Relaxed structures from a DFT study of a 4-layer stack of MoSe2 in AbA CaC AcA CaC stacking; sites lettered from the bottom, anions in capitals

They can include metastable forms, forms that only their symmetry keeps from distorting, and reference structures, such as a clean host or a free molecule. Many lattices were held, and may come from another functional.

A free-standing sheet (4 Mo and 8 Se atoms), relaxed in r2SCAN+rVV10:
12
Lattice="2.8598 -1.6511 0 2.8598 1.6511 0 0 0 37" pbc="T T F"
Se 0 0 6.976
Mo 1.907 0 8.637
Se 0 0 10.298
Se 3.813 0 13.552
Mo 0 0 15.214
Se 3.813 0 16.875
Se 0 0 20.124
Mo 3.813 0 21.785
Se 0 0 23.447
Se 3.813 0 26.702
Mo 0 0 28.364
Se 3.813 0 30.024

A free-standing sheet (4 Mo and 8 Se atoms), relaxed in rev-vdW-DF2:
12
Lattice="2.8525 -1.6469 0 2.8525 1.6469 0 0 0 38" pbc="T T F"
Se 0 0 7.54
Mo 1.902 0 9.219
Se 0 0 10.899
Se 3.803 0 14.054
Mo 0 0 15.735
Se 3.803 0 17.415
Se 0 0 20.58
Mo 3.803 0 22.261
Se 0 0 23.942
Se 3.803 0 27.105
Mo 0 0 28.786
Se 3.803 0 30.464

A free-standing sheet (4 Mo and 8 Se atoms), relaxed in optB86b-vdW:
12
Lattice="2.8502 -1.6456 0 2.8502 1.6456 0 0 0 38" pbc="T T F"
Se 0 0 7.522
Mo 1.9 0 9.201
Se 0 0 10.881
Se 3.8 0 14.049
Mo 0 0 15.73
Se 3.8 0 17.411
Se 0 0 20.586
Mo 3.8 0 22.267
Se 0 0 23.948
Se 3.8 0 27.121
Mo 0 0 28.803
Se 3.8 0 30.481

A free-standing sheet (4 Mo and 8 Se atoms), relaxed in LDA:
12
Lattice="2.8095 -1.6221 0 2.8095 1.6221 0 0 0 37" pbc="T T F"
Se 0 0 7.272
Mo 1.873 0 8.934
Se 0 0 10.598
Se 3.746 0 13.643
Mo 0 0 15.308
Se 3.746 0 16.972
Se 0 0 20.026
Mo 3.746 0 21.691
Se 0 0 23.356
Se 3.746 0 26.403
Mo 0 0 28.069
Se 3.746 0 29.73
